Relaxed structures: P63/mmc Al5C3N(0001) on I41/a NbO2(100)

8 cells of Al5C3N(0001) on 1 of NbO2(100), with [1-100] along [001]; the film is strained by +4.0% and +3.0% in the plane and −1.4% along its normal. The learned potential PET-MAD placed the film on the substrate, for up to three pairs of terminations. DFT then relaxed up to 6 Å on each side of the interface, with the rest of the substrate held and the rest of the film rigid, and the same atoms of each slab alone.

The interface (80 Al, 48 C, 16 N, 64 Nb and 128 O atoms), relaxed in r2SCAN+rVV10:
336
Lattice="5.9858 0 0 0 13.6852 0 0 0 60.48" pbc="T T F"
O 2.233 5.157 6.796
O 5.246 5.159 6.761
O 2.253 11.996 6.797
O 5.226 12.002 6.761
O 0.7 0.311 7.82
O 3.791 7.154 7.822
O 3.783 0.438 7.918
O 0.696 3.177 7.851
Nb 3.761 5 7.92
O 0.705 7.281 7.919
O 3.791 10.02 7.852
Nb 0.722 11.843 7.919
O 3.759 3.042 7.951
Nb 0.733 5.329 7.98
O 0.723 9.885 7.953
Nb 3.751 12.172 7.981
Nb 2.052 1.737 8.258
Nb 2.44 8.581 8.254
Nb 5.388 1.738 8.431
Nb 5.089 8.579 8.436
O 5.229 5.137 9.381
O 2.248 5.172 9.396
O 2.238 12.019 9.395
O 5.244 11.978 9.381
O 2.506 1.6 10.053
O 1.983 8.455 10.051
O 5.174 1.679 10.241
O 5.3 8.516 10.245
O 0.76 3.716 11.428
Nb 2.452 5.073 11.441
O 3.723 10.561 11.426
Nb 2.036 11.924 11.442
Nb 0.946 1.758 11.469
O 3.784 3.545 11.471
O 0.725 6.392 11.479
O 3.836 6.625 11.48
Nb 3.54 8.605 11.467
O 0.708 10.391 11.471
O 3.765 13.233 11.479
O 0.636 13.468 11.48
Nb 3.626 1.474 11.656
Nb 5.11 5.058 11.653
Nb 0.864 8.317 11.654
Nb 5.362 11.897 11.653
O 5.222 1.717 12.882
O 5.253 8.56 12.882
O 2.31 1.705 13.07
O 2.179 8.548 13.07
O 2.179 5.137 13.408
O 2.31 11.98 13.408
O 5.253 5.126 13.596
O 5.222 11.968 13.596
Nb 5.391 1.716 14.801
Nb 5.084 8.559 14.801
O 0.683 0.169 14.944
O 0.698 3.247 14.948
O 3.807 7.011 14.944
O 3.792 10.089 14.948
O 3.756 0.357 14.956
O 3.749 3.09 14.953
Nb 3.562 5.001 14.95
Nb 0.902 5.28 14.955
O 0.733 7.2 14.956
O 0.74 9.933 14.953
Nb 0.927 11.843 14.95
Nb 3.587 12.123 14.955
Nb 2.066 1.711 15.081
Nb 2.424 8.554 15.081
O 5.246 5.128 16.329
O 5.229 11.971 16.329
O 2.194 5.133 16.485
O 2.295 11.976 16.485
O 5.187 1.71 16.835
O 5.288 8.552 16.835
O 2.253 1.714 16.991
O 2.236 8.557 16.991
Nb 5.059 5.131 18.239
Nb 5.416 11.974 18.239
Nb 3.895 1.562 18.365
Nb 0.569 1.842 18.37
O 3.69 3.596 18.372
O 0.756 3.753 18.367
O 0.763 6.486 18.364
O 3.676 6.674 18.376
Nb 0.595 8.405 18.365
Nb 3.92 8.685 18.37
O 0.799 10.439 18.372
O 3.733 10.595 18.367
O 3.726 13.328 18.364
O 0.814 13.516 18.376
Nb 2.398 5.126 18.519
Nb 2.091 11.969 18.519
O 2.26 1.717 19.724
O 2.229 8.56 19.724
O 5.172 1.705 19.912
O 5.303 8.548 19.912
O 5.303 5.137 20.25
O 5.172 11.98 20.25
O 2.229 5.126 20.438
O 2.26 11.968 20.438
Nb 2.091 1.716 21.643
Nb 2.398 8.559 21.643
O 0.814 0.169 21.787
O 3.726 0.357 21.798
O 3.733 3.09 21.796
O 0.799 3.247 21.791
Nb 3.92 5.001 21.793
Nb 0.595 5.28 21.798
O 3.676 7.011 21.787
O 0.763 7.2 21.798
O 0.756 9.933 21.796
O 3.69 10.089 21.791
Nb 0.569 11.843 21.793
Nb 3.895 12.123 21.798
Nb 5.416 1.711 21.923
Nb 5.059 8.554 21.923
O 2.236 5.128 23.171
O 2.253 11.971 23.171
O 5.288 5.133 23.328
O 5.187 11.976 23.328
O 2.295 1.71 23.677
O 2.194 8.552 23.677
O 5.229 1.714 23.834
O 5.246 8.557 23.834
Nb 2.424 5.131 25.082
Nb 2.066 11.974 25.082
Nb 3.587 1.562 25.208
Nb 0.927 1.842 25.213
O 3.792 3.596 25.214
O 0.74 3.753 25.21
O 0.733 6.486 25.207
O 3.807 6.674 25.219
Nb 0.902 8.405 25.208
Nb 3.562 8.685 25.213
O 0.698 10.439 25.214
O 3.749 10.595 25.21
O 3.756 13.328 25.207
O 0.683 13.516 25.219
Nb 5.084 5.126 25.362
Nb 5.391 11.969 25.362
O 5.222 1.717 26.567
O 5.253 8.56 26.567
O 2.31 1.705 26.755
O 2.179 8.548 26.755
O 2.179 5.137 27.093
O 2.31 11.98 27.093
O 5.253 5.126 27.281
O 5.222 11.968 27.281
Nb 5.093 8.554 28.549
O 0.659 0.128 28.61
Nb 5.38 1.713 28.586
O 3.728 3.087 28.648
Nb 3.572 4.996 28.586
Nb 0.918 5.259 28.629
O 3.818 6.987 28.607
O 0.75 9.931 28.636
O 3.816 10.123 28.65
Nb 0.919 11.848 28.588
Nb 3.581 12.108 28.618
O 3.761 0.327 28.652
Nb 2.032 1.7 28.741
O 0.667 3.298 28.652
O 0.718 7.18 28.655
Nb 2.445 8.548 28.723
O 5.19 5.161 30.002
O 5.274 11.979 30.009
O 2.268 5.12 30.186
O 2.247 11.94 30.186
O 2.387 1.6 30.712
O 4.976 1.713 30.675
O 2.089 8.455 30.682
O 5.416 8.603 30.653
Nb 0.663 1.833 31.691
Nb 5.124 5.14 31.83
Nb 3.757 8.67 31.788
Nb 5.371 12.002 31.838
O 0.722 3.788 31.985
O 3.784 10.618 32.018
O 0.821 13.492 32.014
Nb 2.46 5.061 32.118
O 3.682 6.627 32.08
Nb 2.069 11.927 32.091
O 3.861 3.606 32.184
O 0.809 6.41 32.225
Nb 0.724 8.381 32.212
O 0.646 10.498 32.236
Nb 3.662 1.535 32.319
O 3.712 13.224 32.293
O 5.323 1.5 33.237
O 2.064 1.999 33.239
O 5.106 8.329 33.274
O 2.271 8.801 33.257
Al 5.269 1.005 35.084
Al 2.162 2.551 35.065
Al 5.159 7.837 35.125
Al 2.224 9.38 35.091
C 3.183 4.341 35.317
Al 5.223 4.336 35.335
Al 5.245 11.152 35.322
Al 2.266 12.923 35.346
C 0.193 6.087 35.429
Al 2.194 6.102 35.361
C 3.224 11.161 35.368
C 0.251 12.907 35.375
C 3.289 0.92 35.485
C 0.268 9.483 35.532
C 0.249 2.677 35.571
C 3.235 7.736 35.593
Al 3.155 4.311 37.327
Al 3.278 0.961 37.4
Al 0.159 6.098 37.385
Al 0.252 9.454 37.428
Al 3.179 11.142 37.352
Al 0.202 12.926 37.356
Al 0.238 2.625 37.456
Al 3.228 7.786 37.474
C 2.21 12.89 38.348
C 5.235 0.911 38.41
C 2.249 2.649 38.403
C 5.168 4.36 38.364
C 2.196 6.034 38.381
C 5.227 7.764 38.439
C 2.237 9.492 38.43
C 5.193 11.201 38.356
Al 1.231 0.896 39.37
Al 4.198 2.671 39.378
Al 1.263 4.375 39.374
Al 4.222 6.019 39.377
Al 1.201 7.749 39.385
Al 4.218 9.501 39.382
Al 1.252 11.2 39.37
Al 4.24 12.882 39.365
C 1.226 0.923 41.289
C 4.219 2.633 41.289
C 1.226 4.344 41.289
C 4.219 6.055 41.289
C 1.226 7.765 41.289
C 4.219 9.476 41.289
C 1.226 11.187 41.289
C 4.219 12.897 41.289
Al 5.224 0.923 41.559
Al 2.231 2.634 41.559
Al 5.224 4.344 41.559
Al 2.231 6.055 41.559
Al 5.224 7.766 41.559
Al 2.231 9.476 41.559
Al 5.224 11.187 41.559
Al 2.231 12.898 41.559
Al 1.226 0.924 43.512
N 5.224 0.923 43.511
N 2.231 2.634 43.511
Al 4.218 2.634 43.512
Al 1.226 4.345 43.512
N 5.224 4.345 43.511
N 2.231 6.055 43.511
Al 4.218 6.056 43.512
Al 1.226 7.766 43.512
N 5.224 7.766 43.511
N 2.231 9.476 43.511
Al 4.218 9.477 43.512
Al 1.226 11.188 43.512
N 5.224 11.187 43.511
N 2.231 12.898 43.511
Al 4.218 12.898 43.512
Al 5.222 0.923 45.462
Al 2.229 2.633 45.462
Al 5.222 4.344 45.462
Al 2.229 6.055 45.462
Al 5.222 7.765 45.462
Al 2.229 9.476 45.462
Al 5.222 11.187 45.462
Al 2.229 12.897 45.462
C 1.224 0.922 45.733
C 4.217 2.633 45.733
C 1.224 4.344 45.733
C 4.217 6.054 45.733
C 1.224 7.765 45.733
C 4.217 9.476 45.733
C 1.224 11.186 45.733
C 4.217 12.897 45.733
Al 1.231 0.923 47.648
Al 4.224 2.634 47.648
Al 1.231 4.345 47.648
Al 4.224 6.055 47.648
Al 1.231 7.766 47.648
Al 4.224 9.476 47.648
Al 1.231 11.187 47.648
Al 4.224 12.898 47.648
C 5.213 0.923 48.63
C 2.221 2.634 48.63
C 5.213 4.345 48.63
C 2.221 6.055 48.63
C 5.213 7.766 48.63
C 2.221 9.477 48.63
C 5.213 11.187 48.63
C 2.221 12.898 48.63
Al 3.209 0.924 49.61
Al 0.216 2.634 49.61
Al 3.209 4.345 49.61
Al 0.216 6.056 49.61
Al 3.209 7.766 49.61
Al 0.216 9.477 49.61
Al 3.209 11.188 49.61
Al 0.216 12.898 49.61
C 3.214 0.919 51.521
C 0.221 2.63 51.521
C 3.214 4.34 51.521
C 0.221 6.051 51.521
C 3.214 7.761 51.521
C 0.221 9.472 51.521
C 3.214 11.183 51.521
C 0.221 12.893 51.521
Al 5.202 0.92 51.823
Al 2.209 2.63 51.823
Al 5.202 4.341 51.823
Al 2.209 6.052 51.823
Al 5.202 7.762 51.823
Al 2.209 9.473 51.823
Al 5.202 11.184 51.823
Al 2.209 12.894 51.823
Al 3.208 0.92 53.675
Al 0.215 2.631 53.675
Al 3.208 4.341 53.675
Al 0.215 6.052 53.675
Al 3.208 7.763 53.675
Al 0.215 9.473 53.675
Al 3.208 11.184 53.675
Al 0.215 12.895 53.675
N 5.199 0.919 53.818
N 2.206 2.63 53.818
N 5.199 4.341 53.818
N 2.206 6.051 53.818
N 5.199 7.762 53.818
N 2.206 9.473 53.818
N 5.199 11.183 53.818
N 2.206 12.894 53.818

The strained slab of P63/mmc Al5C3N(0001) alone (80 Al, 48 C and 16 N atoms), relaxed in r2SCAN+rVV10:
144
Lattice="5.9858 0 0 0 13.6852 0 0 0 32" pbc="T T F"
Al 5.15 0.88 6.725
Al 2.157 2.59 6.725
Al 5.15 4.301 6.724
Al 2.157 6.012 6.725
Al 5.149 7.722 6.725
Al 2.157 9.433 6.725
Al 5.15 11.143 6.724
Al 2.157 12.854 6.725
C 3.161 0.879 6.912
C 0.168 2.59 6.912
C 3.161 4.301 6.912
C 0.168 6.012 6.912
C 3.16 7.722 6.912
C 0.168 9.432 6.912
C 3.161 11.144 6.912
C 0.168 12.854 6.912
Al 3.156 0.88 8.849
Al 0.163 2.591 8.849
Al 3.156 4.301 8.849
Al 0.163 6.012 8.849
Al 3.156 7.723 8.849
Al 0.163 9.433 8.849
Al 3.156 11.144 8.849
Al 0.163 12.855 8.849
C 5.161 0.88 9.843
C 2.168 2.591 9.843
C 5.161 4.302 9.843
C 2.168 6.012 9.843
C 5.161 7.723 9.843
C 2.168 9.434 9.843
C 5.161 11.144 9.843
C 2.168 12.855 9.843
Al 1.181 0.881 10.825
Al 4.174 2.591 10.825
Al 1.181 4.302 10.825
Al 4.174 6.013 10.825
Al 1.181 7.723 10.825
Al 4.174 9.434 10.825
Al 1.181 11.145 10.825
Al 4.174 12.855 10.825
C 1.177 0.881 12.739
C 4.17 2.592 12.739
C 1.177 4.303 12.739
C 4.17 6.013 12.739
C 1.177 7.724 12.739
C 4.17 9.435 12.739
C 1.177 11.145 12.739
C 4.17 12.856 12.739
Al 5.175 0.882 13.008
Al 2.182 2.592 13.008
Al 5.175 4.303 13.008
Al 2.182 6.014 13.008
Al 5.175 7.724 13.008
Al 2.182 9.435 13.008
Al 5.175 11.146 13.008
Al 2.182 12.856 13.008
Al 1.177 0.882 14.961
N 5.175 0.882 14.96
N 2.182 2.593 14.96
Al 4.17 2.593 14.961
Al 1.177 4.304 14.961
N 5.175 4.303 14.96
N 2.182 6.014 14.96
Al 4.17 6.014 14.961
Al 1.177 7.725 14.961
N 5.175 7.725 14.96
N 2.182 9.435 14.96
Al 4.17 9.436 14.961
Al 1.177 11.146 14.961
N 5.175 11.146 14.96
N 2.182 12.857 14.96
Al 4.17 12.857 14.961
Al 5.173 0.881 16.912
Al 2.18 2.592 16.912
Al 5.173 4.303 16.912
Al 2.18 6.013 16.912
Al 5.173 7.724 16.912
Al 2.18 9.435 16.912
Al 5.173 11.145 16.912
Al 2.18 12.856 16.912
C 1.175 0.881 17.182
C 4.168 2.592 17.182
C 1.175 4.302 17.182
C 4.168 6.013 17.182
C 1.175 7.724 17.182
C 4.168 9.434 17.182
C 1.175 11.145 17.182
C 4.168 12.856 17.182
Al 1.182 0.882 19.098
Al 4.175 2.593 19.098
Al 1.182 4.303 19.098
Al 4.175 6.014 19.098
Al 1.182 7.725 19.098
Al 4.175 9.435 19.098
Al 1.182 11.146 19.098
Al 4.175 12.857 19.098
C 5.165 0.882 20.079
C 2.172 2.593 20.079
C 5.165 4.303 20.079
C 2.172 6.014 20.079
C 5.165 7.725 20.079
C 2.172 9.435 20.079
C 5.165 11.146 20.079
C 2.172 12.857 20.079
Al 3.16 0.882 21.059
Al 0.167 2.593 21.059
Al 3.16 4.304 21.059
Al 0.167 6.014 21.059
Al 3.16 7.725 21.059
Al 0.167 9.435 21.059
Al 3.16 11.146 21.059
Al 0.167 12.857 21.059
C 3.165 0.878 22.971
C 0.172 2.588 22.971
C 3.165 4.299 22.971
C 0.172 6.01 22.971
C 3.165 7.72 22.971
C 0.172 9.431 22.971
C 3.165 11.142 22.971
C 0.172 12.852 22.971
Al 5.153 0.878 23.273
Al 2.16 2.589 23.273
Al 5.153 4.3 23.273
Al 2.16 6.01 23.273
Al 5.153 7.721 23.273
Al 2.16 9.432 23.273
Al 5.153 11.142 23.273
Al 2.16 12.853 23.273
Al 3.159 0.879 25.125
Al 0.167 2.589 25.125
Al 3.159 4.3 25.125
Al 0.167 6.011 25.125
Al 3.159 7.721 25.125
Al 0.167 9.432 25.125
Al 3.159 11.143 25.125
Al 0.167 12.853 25.125
N 5.15 0.878 25.268
N 2.157 2.589 25.268
N 5.15 4.299 25.268
N 2.157 6.01 25.268
N 5.15 7.721 25.268
N 2.157 9.431 25.268
N 5.15 11.142 25.268
N 2.157 12.853 25.268

The interface (80 Al, 48 C, 16 N, 64 Nb and 128 O atoms), relaxed in r2SCAN+rVV10:
336
Lattice="5.9858 0 0 0 13.6852 0 0 0 60.48" pbc="T T F"
O 2.247 1.688 6.782
O 5.225 1.68 6.757
O 2.239 8.528 6.783
O 5.245 8.522 6.756
O 3.689 6.521 7.827
O 0.797 13.363 7.822
Nb 0.73 1.835 7.914
O 3.688 3.659 7.872
O 0.794 6.401 7.921
Nb 3.754 8.677 7.917
O 0.803 10.501 7.87
O 3.689 13.244 7.925
Nb 3.747 1.511 7.969
O 0.775 3.794 7.967
Nb 0.737 8.352 7.967
O 3.709 10.637 7.963
Nb 5.046 5.095 8.277
Nb 5.429 11.939 8.268
Nb 2.394 5.099 8.446
Nb 2.096 11.942 8.449
O 2.241 1.684 9.385
O 5.243 1.673 9.371
O 2.243 8.525 9.385
O 5.228 8.515 9.371
O 5.508 5.253 10.062
O 4.971 12.094 10.057
O 2.179 5.16 10.261
O 2.309 12 10.263
O 0.789 0.217 11.448
Nb 2.046 1.789 11.422
O 3.749 3.117 11.408
Nb 2.44 8.63 11.42
O 0.732 9.96 11.407
O 3.704 0.452 11.478
O 0.727 3.298 11.474
Nb 3.945 5.079 11.472
O 3.696 7.058 11.45
O 0.78 7.298 11.482
O 3.75 10.142 11.473
Nb 0.543 11.921 11.473
Nb 5.366 1.757 11.643
Nb 5.105 8.603 11.645
Nb 0.636 5.369 11.673
Nb 3.858 12.209 11.668
O 2.236 5.128 12.907
O 2.253 11.971 12.907
O 5.288 5.133 13.064
O 5.187 11.976 13.064
O 2.295 1.71 13.413
O 2.194 8.552 13.413
O 5.229 1.714 13.57
O 5.246 8.557 13.57
Nb 2.424 5.131 14.818
Nb 2.066 11.974 14.818
Nb 3.587 1.562 14.943
Nb 0.927 1.842 14.948
O 0.74 3.753 14.945
O 0.733 6.486 14.943
Nb 0.902 8.405 14.943
Nb 3.562 8.685 14.948
O 3.749 10.595 14.945
O 3.756 13.328 14.943
O 3.792 3.596 14.95
O 3.807 6.674 14.954
O 0.698 10.439 14.95
O 0.683 13.516 14.954
Nb 5.084 5.126 15.098
Nb 5.391 11.969 15.098
O 5.222 1.717 16.303
O 5.253 8.56 16.303
O 2.31 1.705 16.491
O 2.179 8.548 16.491
O 2.179 5.137 16.829
O 2.31 11.98 16.829
O 5.253 5.126 17.017
O 5.222 11.968 17.017
Nb 5.391 1.716 18.222
Nb 5.084 8.559 18.222
O 0.683 0.169 18.365
O 3.756 0.357 18.377
O 3.749 3.09 18.374
O 0.698 3.247 18.369
Nb 3.562 5.001 18.371
Nb 0.902 5.28 18.376
O 3.807 7.011 18.365
O 0.733 7.2 18.377
O 0.74 9.933 18.374
O 3.792 10.089 18.369
Nb 0.927 11.843 18.371
Nb 3.587 12.123 18.376
Nb 2.066 1.711 18.502
Nb 2.424 8.554 18.502
O 5.246 5.128 19.75
O 5.229 11.971 19.75
O 2.194 5.133 19.906
O 2.295 11.976 19.906
O 5.187 1.71 20.256
O 5.288 8.552 20.256
O 2.253 1.714 20.412
O 2.236 8.557 20.412
Nb 5.059 5.131 21.66
Nb 5.416 11.974 21.66
Nb 3.895 1.562 21.786
Nb 0.569 1.842 21.791
O 3.69 3.596 21.793
O 0.756 3.753 21.788
O 0.763 6.486 21.785
O 3.676 6.674 21.797
Nb 0.595 8.405 21.786
Nb 3.92 8.685 21.791
O 0.799 10.439 21.793
O 3.733 10.595 21.788
O 3.726 13.328 21.785
O 0.814 13.516 21.797
Nb 2.398 5.126 21.94
Nb 2.091 11.969 21.94
O 2.26 1.717 23.145
O 2.229 8.56 23.145
O 5.172 1.705 23.333
O 5.303 8.548 23.333
O 5.303 5.137 23.671
O 5.172 11.98 23.671
O 2.229 5.126 23.859
O 2.26 11.968 23.859
Nb 2.091 1.716 25.065
Nb 2.398 8.559 25.065
O 0.814 0.169 25.208
O 3.726 0.357 25.219
O 3.733 3.09 25.217
O 0.799 3.247 25.212
Nb 3.92 5.001 25.214
Nb 0.595 5.28 25.219
O 3.676 7.011 25.208
O 0.763 7.2 25.219
O 0.756 9.933 25.217
O 3.69 10.089 25.212
Nb 0.569 11.843 25.214
Nb 3.895 12.123 25.219
Nb 5.416 1.711 25.344
Nb 5.059 8.554 25.344
O 2.236 5.128 26.592
O 2.253 11.971 26.592
O 5.288 5.133 26.749
O 5.187 11.976 26.749
O 2.295 1.71 27.098
O 2.194 8.552 27.098
O 5.229 1.714 27.255
O 5.246 8.557 27.255
Nb 3.586 1.587 28.604
Nb 0.923 1.861 28.574
O 0.697 3.756 28.649
Nb 2.383 5.137 28.616
O 3.783 6.728 28.638
Nb 0.909 8.417 28.618
Nb 3.56 8.687 28.592
Nb 2.117 11.973 28.555
O 3.781 13.345 28.63
O 0.73 13.539 28.636
O 3.786 3.542 28.659
O 0.699 6.516 28.657
O 0.707 10.417 28.664
O 3.789 10.612 28.657
Nb 5.444 11.983 28.727
Nb 5.014 5.141 28.756
O 5.27 1.72 29.993
O 5.218 8.607 30.017
O 2.231 1.655 30.162
O 2.251 8.534 30.189
O 1.971 5.119 30.695
O 5.389 5.173 30.733
O 2.404 11.989 30.65
O 5.136 12.081 30.7
Nb 3.66 5.013 31.697
Nb 5.38 1.766 31.826
Nb 5.115 8.594 31.852
Nb 0.774 11.854 31.877
O 3.694 3.047 32.02
O 3.838 7.019 31.958
Nb 2.084 1.704 32.052
Nb 2.451 8.524 32.101
O 0.826 9.924 32.07
O 0.658 0.249 32.166
O 3.816 0.435 32.196
O 0.794 3.199 32.25
O 3.722 10.057 32.179
Nb 3.725 12.134 32.204
Nb 0.657 5.316 32.345
O 0.697 7.297 32.296
O 5.048 4.876 33.266
O 2.322 5.349 33.252
O 5.269 11.759 33.302
O 2.145 12.235 33.317
Al 5.18 4.352 35.112
Al 2.287 5.897 35.103
Al 5.241 11.218 35.138
Al 2.196 12.767 35.166
Al 5.29 7.701 35.343
C 3.217 0.844 35.442
Al 5.234 0.846 35.384
C 0.23 2.598 35.431
Al 2.247 2.601 35.412
C 3.257 7.703 35.359
C 0.257 9.454 35.448
Al 2.26 9.467 35.385
C 0.311 6.005 35.505
C 3.27 4.254 35.626
C 3.287 11.125 35.586
C 0.267 12.877 35.621
Al 3.189 0.826 37.415
Al 0.194 2.618 37.406
Al 0.303 5.973 37.425
Al 3.22 7.677 37.371
Al 0.212 9.462 37.413
Al 3.267 4.308 37.509
Al 3.276 11.155 37.482
Al 0.258 12.829 37.507
C 5.211 0.884 38.425
C 2.222 2.564 38.425
C 2.27 6.021 38.441
C 5.22 7.717 38.378
C 2.239 9.402 38.405
C 5.269 4.29 38.454
C 5.256 11.123 38.474
C 2.265 12.851 38.472
Al 1.272 0.898 39.42
Al 4.263 2.546 39.419
Al 1.234 4.27 39.421
Al 4.265 6.032 39.412
Al 1.293 7.72 39.406
Al 4.261 9.402 39.412
Al 1.251 11.117 39.423
Al 4.232 12.864 39.428
C 1.258 0.869 41.331
C 4.251 2.58 41.331
C 1.258 4.291 41.331
C 4.251 6.001 41.331
C 1.258 7.712 41.331
C 4.251 9.423 41.331
C 1.258 11.133 41.331
C 4.251 12.844 41.331
Al 5.256 0.87 41.601
Al 2.263 2.58 41.601
Al 5.256 4.291 41.601
Al 2.263 6.002 41.601
Al 5.256 7.712 41.601
Al 2.263 9.423 41.601
Al 5.256 11.134 41.601
Al 2.263 12.844 41.601
Al 1.258 0.871 43.554
N 5.255 0.87 43.553
N 2.263 2.581 43.553
Al 4.25 2.581 43.554
Al 1.258 4.292 43.554
N 5.255 4.291 43.553
N 2.263 6.002 43.553
Al 4.25 6.002 43.554
Al 1.258 7.713 43.554
N 5.255 7.713 43.553
N 2.263 9.423 43.553
Al 4.25 9.424 43.554
Al 1.258 11.134 43.554
N 5.255 11.134 43.553
N 2.263 12.845 43.553
Al 4.25 12.845 43.554
Al 5.254 0.869 45.505
Al 2.261 2.58 45.505
Al 5.254 4.291 45.505
Al 2.261 6.001 45.505
Al 5.254 7.712 45.505
Al 2.261 9.423 45.505
Al 5.254 11.133 45.505
Al 2.261 12.844 45.505
C 1.256 0.869 45.775
C 4.249 2.58 45.775
C 1.256 4.29 45.775
C 4.249 6.001 45.775
C 1.256 7.712 45.775
C 4.249 9.422 45.775
C 1.256 11.133 45.775
C 4.249 12.844 45.775
Al 1.263 0.87 47.691
Al 4.256 2.581 47.691
Al 1.263 4.291 47.691
Al 4.256 6.002 47.691
Al 1.263 7.713 47.691
Al 4.256 9.423 47.691
Al 1.263 11.134 47.691
Al 4.256 12.845 47.691
C 5.245 0.87 48.672
C 2.252 2.581 48.672
C 5.245 4.291 48.672
C 2.252 6.002 48.672
C 5.245 7.713 48.672
C 2.252 9.423 48.672
C 5.245 11.134 48.672
C 2.252 12.845 48.672
Al 3.241 0.87 49.652
Al 0.248 2.581 49.652
Al 3.241 4.292 49.652
Al 0.248 6.002 49.652
Al 3.241 7.713 49.652
Al 0.248 9.424 49.652
Al 3.241 11.134 49.652
Al 0.248 12.845 49.652
C 3.246 0.866 51.563
C 0.253 2.576 51.563
C 3.246 4.287 51.563
C 0.253 5.997 51.563
C 3.246 7.708 51.563
C 0.253 9.419 51.563
C 3.246 11.13 51.563
C 0.253 12.84 51.563
Al 5.234 0.866 51.865
Al 2.241 2.577 51.865
Al 5.234 4.288 51.865
Al 2.241 5.998 51.865
Al 5.234 7.709 51.865
Al 2.241 9.42 51.865
Al 5.234 11.13 51.865
Al 2.241 12.841 51.865
Al 3.24 0.867 53.717
Al 0.247 2.577 53.717
Al 3.24 4.288 53.717
Al 0.247 5.999 53.717
Al 3.24 7.709 53.717
Al 0.247 9.42 53.717
Al 3.24 11.131 53.717
Al 0.247 12.841 53.717
N 5.231 0.866 53.861
N 2.238 2.577 53.861
N 5.231 4.287 53.861
N 2.238 5.998 53.861
N 5.231 7.709 53.861
N 2.238 9.419 53.861
N 5.231 11.13 53.861
N 2.238 12.841 53.861
